Relaxed structures: Im-3m Na(110) on P63/mcm Mn5Ge3(10-10)

6 cells of Na(110) on 2 of Mn5Ge3(10-10), with [1-1-1] along [1-210]; the film is strained by −1.1% and −2.8% in the plane and +1.8% along its normal. The learned potential PET-MAD placed the film on the substrate, for up to three pairs of terminations. DFT then relaxed up to 6 Å on each side of the interface, with the rest of the substrate held and the rest of the film rigid, and the same atoms of each slab alone.

The interface (Ge24Mn40Na24), relaxed in r2SCAN+rVV10:
88
Lattice="0 7.1657 0 -9.9614 0 0 0 0 35.84" pbc="T T F"
Ge -8.716 2.168 6.682
Ge -3.736 2.168 6.682
Ge -6.226 4.997 6.682
Ge -1.245 4.997 6.682
Mn -7.471 0 7.064
Mn -4.981 0 7.064
Mn -2.49 0 7.064
Mn 0 0 7.064
Mn -6.226 2.718 7.635
Mn -1.245 2.718 7.635
Mn -8.716 4.447 7.635
Mn -3.736 4.447 7.635
Ge -6.226 0.754 9.132
Ge -1.245 0.754 9.132
Mn -8.716 1.853 9.132
Mn -3.736 1.853 9.132
Mn -6.226 5.312 9.132
Mn -1.245 5.312 9.132
Ge -8.716 6.412 9.132
Ge -3.736 6.412 9.132
Mn -6.226 2.718 10.63
Mn -1.245 2.718 10.63
Mn -8.716 4.447 10.63
Mn -3.736 4.447 10.63
Mn -7.471 0 11.201
Mn -4.981 0 11.201
Mn -2.49 0 11.201
Mn 0 0 11.201
Ge -8.716 2.168 11.582
Ge -3.736 2.168 11.582
Ge -6.226 4.997 11.582
Ge -1.245 4.997 11.582
Ge -6.223 1.415 12.905
Ge -1.247 1.42 12.905
Ge -8.716 5.742 12.9
Ge -3.738 5.756 12.908
Mn -7.469 3.576 13.29
Mn -4.98 3.586 13.284
Mn -2.494 3.589 13.285
Mn -0.002 3.579 13.299
Mn -8.715 0.851 13.82
Mn -3.735 0.879 13.826
Mn -6.222 6.297 13.817
Mn -1.253 6.308 13.813
Ge -8.703 2.772 15.34
Ge -3.739 2.834 15.349
Ge -6.217 4.359 15.344
Ge -1.27 4.383 15.338
Mn -6.234 1.711 15.377
Mn -1.236 1.717 15.379
Mn -8.724 5.473 15.371
Mn -3.736 5.471 15.387
Mn -3.736 0.84 16.811
Mn -6.219 6.348 16.829
Mn -1.26 6.352 16.882
Mn -8.718 0.852 16.983
Mn -0.004 3.578 17.324
Mn -7.466 3.563 17.396
Mn -4.978 3.604 17.472
Mn -2.501 3.627 17.454
Ge -6.181 1.446 17.966
Ge -1.277 1.497 17.975
Ge -8.732 5.644 17.958
Ge -3.755 5.762 17.987
Na -3.717 1.069 19.888
Na -6.623 6.181 19.929
Na -0.609 6.598 20.062
Na -0.416 3.117 20.33
Na -7.07 2.637 20.452
Na -3.679 4.431 20.566
Na -8.671 4.659 23.222
Na -8.745 1.042 23.293
Na -2.129 2.178 23.309
Na -5.358 7.048 23.261
Na -2.019 5.77 23.39
Na -5.407 3.456 23.46
Na -3.739 1.039 26.26
Na -7.059 2.233 26.26
Na -0.418 3.427 26.26
Na -3.739 4.622 26.26
Na -7.059 5.816 26.26
Na -0.418 7.01 26.26
Na -8.722 1.04 29.207
Na -2.081 2.234 29.207
Na -5.402 3.428 29.207
Na -8.722 4.622 29.207
Na -2.081 5.817 29.207
Na -5.402 7.011 29.207

The strained slab of Im-3m Na(110) alone (Na24), relaxed in r2SCAN+rVV10:
24
Lattice="0 7.1657 0 -9.9614 0 0 0 0 22.4" pbc="T T F"
Na -3.764 0.975 6.777
Na -7.09 2.176 6.78
Na -0.458 3.38 6.765
Na -3.774 4.559 6.775
Na -7.088 5.763 6.767
Na -0.443 6.958 6.773
Na -8.755 0.97 9.715
Na -2.103 2.183 9.71
Na -5.424 3.378 9.72
Na -8.746 4.553 9.709
Na -2.115 5.764 9.711
Na -5.443 6.965 9.71
Na -3.766 0.983 12.688
Na -7.086 2.177 12.688
Na -0.445 3.372 12.688
Na -3.766 4.566 12.688
Na -7.086 5.76 12.688
Na -0.445 6.954 12.688
Na -8.749 0.984 15.635
Na -2.108 2.178 15.635
Na -5.428 3.372 15.635
Na -8.749 4.567 15.635
Na -2.108 5.761 15.635
Na -5.428 6.955 15.635
